Relaxed structures from a DFT study of the gas-phase ligand exchange GaF3 + Al(CH3)2Cl → GaClF2 + Al(CH3)2F

They can include metastable forms and fragments. Learned potentials proposed many of the starting structures.

The products' complex (1 Al, 2 C, 1 Cl, 3 F, 1 Ga and 6 H atoms, singlet), relaxed in ωB97X-D3(BJ):
14
pbc="F F F"
Ga -1.662 0.553 -1.725
F -0.129 -0.534 -1.477
F -1.211 1.005 0.059
F -1.226 1.882 -2.752
Al 0.284 -0.073 0.272
C -0.193 -1.557 1.42
H 0.548 -2.372 1.359
H -1.174 -1.984 1.152
H -0.245 -1.251 2.479
C 1.862 1.047 0.268
H 1.821 1.807 -0.53
H 2.78 0.455 0.113
H 1.981 1.581 1.226
Cl -3.438 -0.558 -1.863

An intermediate (1 Al, 2 C, 1 Cl, 3 F, 1 Ga and 6 H atoms, singlet), relaxed in ωB97X-D3(BJ):
14
pbc="F F F"
Ga -1.426 0.214 -2.112
F -1.096 1.55 -3.174
F 0.241 -0.416 -1.428
F -2.348 -1.162 -2.637
Al 0.266 -0.052 0.358
C 0.002 -1.688 1.354
H 0.934 -2.275 1.419
H -0.762 -2.331 0.887
H -0.323 -1.481 2.387
C 1.425 1.46 0.688
H 1.302 2.242 -0.079
H 2.487 1.163 0.693
H 1.213 1.921 1.668
Cl -1.916 0.854 -0.025

The reactants' complex (1 Al, 2 C, 1 Cl, 3 F, 1 Ga and 6 H atoms, singlet), relaxed in ωB97X-D3(BJ):
14
pbc="F F F"
Ga 0.902 0.806 -1.584
F -0.323 0.953 -2.825
F 0.948 -1.122 -1.153
F 2.543 1.24 -1.996
Al 0.359 -0.922 0.491
C 0.249 1.357 0.249
H 0.707 2.361 0.192
H -0.84 1.49 0.276
H 0.609 1.051 1.253
C -1.481 -1.397 0.769
H -1.875 -0.961 1.702
H -1.594 -2.491 0.849
H -2.117 -1.056 -0.064
Cl 1.912 -1.308 1.842
